Relaxed structures: P2/c MgWO4(010) on Fm-3m PbSe(100)

4 cells of MgWO4(010) on 5 of PbSe(100), with [001] along [01-3]; the film is strained by +4.3% and −1.0% in the plane and −1.3% along its normal. The learned potential PET-MAD placed the film on the substrate, for up to three pairs of terminations. DFT then relaxed up to 6 Å on each side of the interface, with the rest of the substrate held and the rest of the film rigid, and the same atoms of each slab alone.

The interface (32 Mg, 128 O, 40 Pb, 40 Se and 32 W atoms), relaxed in r2SCAN+rVV10:
272
Lattice="4.3452 8.6904 0 -8.6904 4.3452 0 0 0 60.48" pbc="T T F"
Pb -2.178 2.171 7.64
Se -4.348 4.338 7.619
Se -0.002 4.338 7.619
Pb -6.523 6.516 7.64
Pb -2.178 6.516 7.64
Pb 2.167 6.516 7.64
Se -4.348 8.683 7.619
Se -0.003 8.683 7.619
Pb -2.178 10.861 7.64
Se -4.348 13.028 7.619
Se -2.177 2.169 10.524
Pb -4.349 4.345 10.517
Pb -0.003 4.345 10.517
Se -6.522 6.514 10.524
Se -2.177 6.514 10.524
Se 2.168 6.514 10.524
Pb -4.349 8.69 10.517
Pb -0.003 8.69 10.517
Pb 4.342 8.69 10.517
Se -2.177 10.859 10.524
Se 0 0 13.726
Pb -2.173 2.173 13.726
Se -4.345 4.345 13.726
Se 0 4.345 13.726
Pb -6.518 6.518 13.726
Pb -2.173 6.518 13.726
Pb 2.173 6.518 13.726
Se -4.345 8.69 13.726
Se 0 8.69 13.726
Pb -2.173 10.863 13.726
Pb 0 0 16.799
Se -2.173 2.173 16.799
Pb -4.345 4.345 16.799
Pb 0 4.345 16.799
Se -6.518 6.518 16.799
Se -2.173 6.518 16.799
Se 2.173 6.518 16.799
Pb -4.345 8.69 16.799
Pb 0 8.69 16.799
Se -2.173 10.863 16.799
Se 0 0 19.871
Pb -2.173 2.173 19.871
Se -4.345 4.345 19.871
Se 0 4.345 19.871
Pb -6.518 6.518 19.871
Pb -2.173 6.518 19.871
Pb 2.173 6.518 19.871
Se -4.345 8.69 19.871
Se 0 8.69 19.871
Pb -2.173 10.863 19.871
Pb 0 0 22.944
Se -2.173 2.173 22.944
Pb -4.345 4.345 22.944
Pb 0 4.345 22.944
Se -6.518 6.518 22.944
Se -2.173 6.518 22.944
Se 2.173 6.518 22.944
Pb -4.345 8.69 22.944
Pb 0 8.69 22.944
Se -2.173 10.863 22.944
Se -0.026 4.343 26.046
Pb -2.172 6.518 26.029
Se -4.317 8.693 26.045
Se 0.001 0.001 26.101
Pb -2.199 2.157 26.106
Se -4.328 4.381 26.111
Pb 2.157 6.484 26.104
Pb -6.502 6.551 26.104
Se -0.015 8.655 26.111
Pb -2.146 10.879 26.105
Se -2.182 2.126 28.998
Pb -0.033 4.235 29.015
Se 2.146 6.464 29.026
Se -6.486 6.575 29.025
Pb 4.34 8.686 28.964
Pb -4.311 8.796 29.013
Se -2.16 10.913 28.996
Pb -4.343 4.438 29.059
Pb -0.005 8.598 29.062
Se -2.169 6.519 29.287
O 0.29 3.582 31.783
O -4.1 5.6 31.824
O -0.229 7.438 31.823
O -4.619 9.455 31.784
O -2.557 3.101 31.924
O -6.918 5.124 31.882
O 2.589 7.913 31.881
O -1.772 9.937 31.924
Mg -2.165 6.518 32.116
Mg -6.51 8.691 32.335
Mg -4.337 2.174 32.424
Mg -8.682 4.346 32.553
W -1.095 3.329 32.9
W -5.494 5.407 32.905
W 1.165 7.63 32.904
W -3.234 9.708 32.9
O -0.819 1.522 33.411
O -5.204 3.592 33.423
O -1.339 5.155 33.363
O 1.402 5.812 33.381
O -5.731 7.226 33.381
O -2.99 7.882 33.363
O 0.875 9.445 33.422
O -3.511 11.515 33.411
O 0.246 3.654 34.549
O -4.575 9.384 34.548
O -2.409 2.946 34.614
O -6.815 5.042 34.589
O -4.146 5.753 34.583
O -0.183 7.285 34.583
O 2.485 7.996 34.588
O -1.921 10.091 34.613
W 0.005 5.472 35.034
W -4.335 7.567 35.034
W -2.161 1.127 35.061
W -2.168 11.911 35.061
Mg 1.086 2.185 35.784
Mg -3.264 4.356 35.814
Mg -1.065 8.682 35.814
Mg -5.415 10.852 35.784
O -0.725 1.211 36.133
O -5.085 3.355 36.134
O -1.423 5.349 36.107
O 1.442 5.538 36.108
O -5.771 7.5 36.108
O -2.907 7.689 36.107
O 0.755 9.683 36.134
O -3.605 11.827 36.133
O -2.52 3.175 37.467
O 0.363 3.345 37.467
O -6.865 5.347 37.467
O -3.982 5.517 37.467
O -0.347 7.52 37.467
O 2.536 7.69 37.467
O -4.693 9.693 37.467
O -1.809 9.863 37.467
Mg -4.338 2.175 37.77
Mg -8.683 4.348 37.77
Mg -2.165 6.52 37.77
Mg -6.511 8.693 37.77
W -1.078 3.26 38.541
W -5.423 5.433 38.541
W 1.095 7.605 38.541
W -3.251 9.778 38.541
O -0.858 1.422 38.983
O -5.203 3.594 38.983
O -1.3 5.099 38.983
O 1.315 5.767 38.983
O -5.645 7.271 38.983
O -3.03 7.939 38.983
O 0.873 9.444 38.983
O -3.472 11.617 38.983
O -2.389 2.925 40.187
O 0.229 3.594 40.186
O -6.734 5.098 40.187
O -4.116 5.766 40.186
O -0.216 7.271 40.187
O 2.402 7.939 40.186
O -4.561 9.443 40.187
O -1.943 10.112 40.186
W -2.165 1.088 40.629
W -6.51 3.26 40.629
W 0.008 5.433 40.629
W -4.338 7.605 40.629
Mg -3.251 4.348 41.4
Mg -7.596 6.52 41.4
Mg -1.078 8.693 41.4
Mg -5.423 10.865 41.4
O -0.723 1.173 41.702
O -5.068 3.346 41.702
O -1.434 5.348 41.703
O 1.45 5.519 41.702
O -5.779 7.521 41.703
O -2.895 7.691 41.702
O 0.738 9.694 41.703
O -3.607 11.866 41.703
O -2.52 3.175 43.044
O 0.363 3.345 43.044
O -6.865 5.347 43.044
O -3.982 5.517 43.044
O -0.347 7.52 43.044
O 2.536 7.69 43.044
O -4.693 9.693 43.044
O -1.809 9.863 43.044
Mg -4.338 2.175 43.348
Mg -8.683 4.348 43.348
Mg -2.165 6.52 43.348
Mg -6.511 8.693 43.348
W -1.078 3.26 44.118
W -5.423 5.433 44.118
W 1.095 7.605 44.118
W -3.251 9.778 44.118
O -0.858 1.422 44.559
O -5.203 3.594 44.559
O -1.3 5.099 44.56
O 1.315 5.767 44.559
O -5.645 7.271 44.56
O -3.03 7.939 44.559
O 0.873 9.444 44.56
O -3.472 11.617 44.56
O -2.389 2.925 45.764
O 0.229 3.594 45.763
O -6.734 5.098 45.764
O -4.116 5.766 45.763
O -0.216 7.271 45.764
O 2.402 7.939 45.763
O -4.561 9.443 45.764
O -1.943 10.112 45.763
W -2.165 1.088 46.206
W -6.51 3.26 46.206
W 0.008 5.433 46.206
W -4.338 7.605 46.206
Mg -3.251 4.348 46.977
Mg -7.596 6.52 46.977
Mg -1.078 8.693 46.977
Mg -5.423 10.865 46.977
O -0.723 1.173 47.279
O -5.068 3.346 47.279
O -1.434 5.348 47.28
O 1.45 5.519 47.279
O -5.779 7.521 47.28
O -2.895 7.691 47.279
O 0.738 9.694 47.28
O -3.607 11.866 47.28
O -2.513 3.154 48.609
O 0.359 3.365 48.608
O -6.859 5.327 48.609
O -3.987 5.537 48.608
O -0.341 7.499 48.609
O 2.531 7.71 48.608
O -4.686 9.672 48.609
O -1.814 9.883 48.608
Mg -4.338 2.176 48.944
Mg -8.683 4.348 48.944
Mg -2.165 6.521 48.944
Mg -6.51 8.693 48.944
W -1.077 3.262 49.676
W -5.422 5.435 49.676
W 1.095 7.607 49.676
W -3.25 9.78 49.676
O -0.82 1.453 50.159
O -5.165 3.625 50.159
O -1.332 5.07 50.157
O 1.353 5.798 50.159
O -5.678 7.243 50.157
O -2.992 7.971 50.159
O 0.84 9.415 50.157
O -3.505 11.588 50.157
O -2.428 2.89 51.334
O 0.281 3.633 51.33
O -6.774 5.063 51.334
O -4.064 5.806 51.33
O -0.256 7.235 51.334
O 2.453 7.978 51.33
O -4.601 9.408 51.334
O -1.892 10.151 51.33
W -2.159 1.089 51.86
W -6.505 3.261 51.86
W 0.013 5.434 51.86
W -4.332 7.606 51.86
Mg -3.244 4.349 52.305
Mg -7.59 6.522 52.305
Mg -1.072 8.694 52.305
Mg -5.417 10.867 52.305
O -0.733 1.357 52.891
O -5.078 3.53 52.891
O -1.414 5.164 52.889
O 1.44 5.703 52.891
O -5.76 7.337 52.889
O -2.905 7.875 52.891
O 0.758 9.509 52.889
O -3.587 11.682 52.889

The strained slab of P2/c MgWO4(010) alone (32 Mg, 128 O and 32 W atoms), relaxed in r2SCAN+rVV10:
192
Lattice="4.3452 8.6904 0 -8.6904 4.3452 0 0 0 34.56" pbc="T T F"
O -2.497 3.003 6.756
O 0.346 3.519 6.755
O -6.842 5.176 6.756
O -3.999 5.691 6.755
O -0.325 7.348 6.756
O 2.519 7.864 6.755
O -4.67 9.521 6.756
O -1.826 10.037 6.755
Mg -4.334 2.175 7.323
Mg -8.679 4.347 7.323
Mg -2.162 6.52 7.323
Mg -6.507 8.692 7.323
W -1.075 3.261 7.793
W -5.42 5.433 7.793
W 1.097 7.606 7.793
W -3.248 9.778 7.793
O -0.809 1.454 8.311
O -5.154 3.627 8.311
O -1.343 5.067 8.312
O 1.364 5.799 8.311
O -5.688 7.24 8.312
O -2.981 7.972 8.311
O 0.83 9.412 8.312
O -3.515 11.585 8.312
O -2.412 2.903 9.487
O 0.259 3.619 9.487
O -6.757 5.075 9.487
O -4.086 5.791 9.487
O -0.239 7.248 9.487
O 2.432 7.964 9.487
O -4.584 9.421 9.487
O -1.913 10.137 9.487
W -2.163 1.088 9.96
W -6.508 3.261 9.96
W 0.01 5.434 9.96
W -4.335 7.606 9.96
Mg -3.249 4.347 10.704
Mg -7.594 6.52 10.704
Mg -1.076 8.692 10.704
Mg -5.421 10.865 10.704
O -0.729 1.191 11.031
O -5.075 3.363 11.031
O -1.423 5.33 11.032
O 1.443 5.536 11.031
O -5.768 7.503 11.032
O -2.902 7.709 11.031
O 0.75 9.676 11.032
O -3.595 11.848 11.032
O -2.518 3.175 12.374
O 0.366 3.345 12.374
O -6.863 5.348 12.374
O -3.98 5.518 12.374
O -0.345 7.52 12.374
O 2.538 7.69 12.374
O -4.69 9.693 12.374
O -1.807 9.863 12.374
Mg -4.335 2.175 12.677
Mg -8.681 4.348 12.677
Mg -2.163 6.521 12.677
Mg -6.508 8.693 12.677
W -1.076 3.261 13.447
W -5.421 5.433 13.447
W 1.097 7.606 13.447
W -3.248 9.778 13.447
O -0.855 1.422 13.889
O -5.2 3.595 13.889
O -1.297 5.099 13.889
O 1.317 5.767 13.889
O -5.643 7.272 13.889
O -3.028 7.94 13.889
O 0.875 9.444 13.889
O -3.47 11.617 13.889
O -2.386 2.926 15.094
O 0.232 3.594 15.092
O -6.731 5.098 15.094
O -4.114 5.767 15.092
O -0.214 7.271 15.094
O 2.404 7.939 15.092
O -4.559 9.444 15.094
O -1.941 10.112 15.092
W -2.163 1.088 15.535
W -6.508 3.261 15.535
W 0.01 5.433 15.535
W -4.335 7.606 15.535
Mg -3.248 4.348 16.306
Mg -7.593 6.521 16.306
Mg -1.076 8.693 16.306
Mg -5.421 10.866 16.306
O -0.72 1.174 16.608
O -5.065 3.346 16.608
O -1.432 5.349 16.609
O 1.452 5.519 16.608
O -5.777 7.521 16.609
O -2.893 7.692 16.608
O 0.741 9.694 16.609
O -3.604 11.867 16.609
O -2.518 3.175 17.951
O 0.366 3.345 17.951
O -6.863 5.348 17.951
O -3.98 5.518 17.951
O -0.345 7.52 17.951
O 2.538 7.69 17.951
O -4.69 9.693 17.951
O -1.807 9.863 17.951
Mg -4.335 2.175 18.254
Mg -8.681 4.348 18.254
Mg -2.163 6.521 18.254
Mg -6.508 8.693 18.254
W -1.076 3.261 19.024
W -5.421 5.433 19.024
W 1.097 7.606 19.024
W -3.248 9.778 19.024
O -0.855 1.422 19.466
O -5.2 3.595 19.466
O -1.297 5.099 19.466
O 1.317 5.767 19.466
O -5.643 7.272 19.466
O -3.028 7.94 19.466
O 0.875 9.444 19.466
O -3.47 11.617 19.466
O -2.386 2.926 20.671
O 0.232 3.594 20.669
O -6.731 5.098 20.671
O -4.114 5.767 20.669
O -0.214 7.271 20.671
O 2.404 7.939 20.669
O -4.559 9.444 20.671
O -1.941 10.112 20.669
W -2.163 1.088 21.112
W -6.508 3.261 21.112
W 0.01 5.433 21.112
W -4.335 7.606 21.112
Mg -3.248 4.348 21.884
Mg -7.593 6.521 21.884
Mg -1.076 8.693 21.884
Mg -5.421 10.866 21.884
O -0.72 1.174 22.185
O -5.065 3.346 22.185
O -1.432 5.349 22.186
O 1.452 5.519 22.185
O -5.777 7.521 22.186
O -2.893 7.692 22.185
O 0.741 9.694 22.186
O -3.604 11.867 22.186
O -2.511 3.154 23.515
O 0.361 3.365 23.515
O -6.856 5.327 23.515
O -3.984 5.538 23.515
O -0.338 7.499 23.515
O 2.534 7.71 23.515
O -4.684 9.672 23.515
O -1.812 9.883 23.515
Mg -4.335 2.176 23.85
Mg -8.68 4.348 23.85
Mg -2.163 6.521 23.85
Mg -6.508 8.694 23.85
W -1.075 3.262 24.582
W -5.42 5.435 24.582
W 1.098 7.608 24.582
W -3.247 9.78 24.582
O -0.817 1.453 25.065
O -5.163 3.626 25.065
O -1.33 5.07 25.063
O 1.355 5.798 25.065
O -5.675 7.243 25.063
O -2.99 7.971 25.065
O 0.843 9.415 25.063
O -3.503 11.588 25.063
O -2.426 2.89 26.24
O 0.283 3.634 26.236
O -6.771 5.063 26.24
O -4.062 5.806 26.236
O -0.253 7.236 26.24
O 2.456 7.979 26.236
O -4.598 9.408 26.24
O -1.889 10.151 26.236
W -2.157 1.089 26.767
W -6.502 3.261 26.767
W 0.016 5.434 26.767
W -4.33 7.607 26.767
Mg -3.242 4.349 27.211
Mg -7.587 6.522 27.211
Mg -1.069 8.694 27.211
Mg -5.414 10.867 27.211
O -0.73 1.358 27.797
O -5.075 3.53 27.797
O -1.412 5.164 27.795
O 1.442 5.703 27.797
O -5.757 7.337 27.795
O -2.903 7.876 27.797
O 0.761 9.509 27.795
O -3.584 11.682 27.795
